Relaxed structures from a DFT study of atomic Si adsorbed on Mo(321)

They can include metastable forms and reference structures, such as a clean host or a free molecule. Learned potentials proposed many of the starting structures, and made any amorphous part.

A slab (Mo66Si), relaxed in rev-vdW-DF2 with the first 30 atoms held:
67
Lattice="9.9571 0 0 -1.9914 11.1768 0 0 0 22.5" pbc="T T F"
Mo 0 0 6
Mo 7.966 1.863 6
Mo 5.974 3.726 6
Mo 3.983 5.588 6
Mo 1.991 7.451 6
Mo 0 9.314 6
Mo 2.987 0.532 6.841
Mo 0.996 2.395 6.841
Mo 8.961 4.258 6.841
Mo 6.97 6.121 6.841
Mo 4.978 7.983 6.841
Mo 2.987 9.846 6.841
Mo 5.974 1.065 7.683
Mo 3.983 2.927 7.683
Mo 1.991 4.79 7.683
Mo 0 6.653 7.683
Mo 7.966 8.516 7.683
Mo 5.974 10.379 7.683
Mo 8.961 1.597 8.525
Mo 6.97 3.46 8.525
Mo 4.978 5.322 8.525
Mo 2.987 7.185 8.525
Mo 0.996 9.048 8.525
Mo -0.996 10.911 8.525
Mo 3.983 0.266 9.366
Mo 1.991 2.129 9.366
Mo 0 3.992 9.366
Mo 7.966 5.854 9.366
Mo 5.974 7.717 9.366
Mo 3.983 9.58 9.366
Mo 6.99 0.79 10.229
Mo 5.001 2.647 10.214
Mo 2.997 4.518 10.185
Mo 1.012 6.38 10.218
Mo -0.98 8.248 10.213
Mo 6.989 10.105 10.221
Mo 0.043 1.308 11.074
Mo 8.004 3.173 11.077
Mo 6.02 5.029 11.056
Mo 4.024 6.9 11.066
Mo 2.032 8.762 11.066
Mo 0.038 10.623 11.076
Mo 3.023 1.834 11.901
Mo 1.022 3.713 11.899
Mo -0.948 5.58 11.893
Mo 7.005 7.42 11.924
Mo 5.015 9.281 11.921
Mo 3.027 11.15 11.913
Mo 3.952 4.267 12.64
Mo 1.995 6.13 12.747
Mo 7.996 0.522 12.789
Mo 6.018 2.375 12.819
Mo 0.012 7.989 12.775
Mo 7.981 9.844 12.772
Mo 0.995 1.107 13.502
Mo 8.975 2.949 13.494
Mo 6.957 4.795 13.533
Mo 4.938 6.638 13.541
Mo 2.961 8.52 13.482
Mo 0.954 10.38 13.488
Mo 0.007 5.305 14.209
Mo 7.942 7.171 14.23
Mo 5.955 9.018 14.225
Mo 3.945 10.884 14.24
Mo 3.994 1.58 14.257
Mo 2.047 3.486 14.253
Si 4.997 3.889 14.892

A slab (Mo66Si), relaxed in rev-vdW-DF2 with the first 30 atoms held:
67
Lattice="9.9571 0 0 -1.9914 11.1768 0 0 0 22.5" pbc="T T F"
Mo 0 0 6
Mo 7.966 1.863 6
Mo 5.974 3.726 6
Mo 3.983 5.588 6
Mo 1.991 7.451 6
Mo 0 9.314 6
Mo 2.987 0.532 6.841
Mo 0.996 2.395 6.841
Mo 8.961 4.258 6.841
Mo 6.97 6.121 6.841
Mo 4.978 7.983 6.841
Mo 2.987 9.846 6.841
Mo 5.974 1.065 7.683
Mo 3.983 2.927 7.683
Mo 1.991 4.79 7.683
Mo 0 6.653 7.683
Mo 7.966 8.516 7.683
Mo 5.974 10.379 7.683
Mo 8.961 1.597 8.525
Mo 6.97 3.46 8.525
Mo 4.978 5.322 8.525
Mo 2.987 7.185 8.525
Mo 0.996 9.048 8.525
Mo -0.996 10.911 8.525
Mo 3.983 0.266 9.366
Mo 1.991 2.129 9.366
Mo 0 3.992 9.366
Mo 7.966 5.854 9.366
Mo 5.974 7.717 9.366
Mo 3.983 9.58 9.366
Mo 6.99 0.79 10.214
Mo 4.995 2.649 10.209
Mo 3.003 4.519 10.206
Mo 1.013 6.376 10.221
Mo -0.975 8.245 10.219
Mo 6.996 10.106 10.217
Mo 7.997 3.172 11.039
Mo 0.037 1.308 11.079
Mo 6.01 5.032 11.066
Mo 4.016 6.898 11.069
Mo 2.027 8.758 11.069
Mo 0.031 10.629 11.082
Mo 3.024 1.844 11.903
Mo 1.034 3.709 11.906
Mo -0.973 5.569 11.901
Mo 7.012 7.434 11.905
Mo 5.017 9.289 11.902
Mo 3.02 11.148 11.903
Mo 7.985 0.508 12.745
Mo 5.996 2.373 12.749
Mo 4.039 4.253 12.747
Mo 2.005 6.11 12.774
Mo 0.021 7.957 12.781
Mo 7.991 9.842 12.784
Mo 8.89 2.937 13.488
Mo 6.942 4.826 13.47
Mo 4.945 6.685 13.488
Mo 2.945 8.532 13.491
Mo 0.965 10.4 13.482
Mo 0.968 1.101 13.572
Mo 3.973 1.596 14.226
Mo 2.089 3.478 14.245
Mo 7.954 7.163 14.234
Mo 5.948 9.013 14.221
Mo 3.966 10.874 14.207
Mo -0.039 5.272 14.265
Si 0.165 2.791 15.6
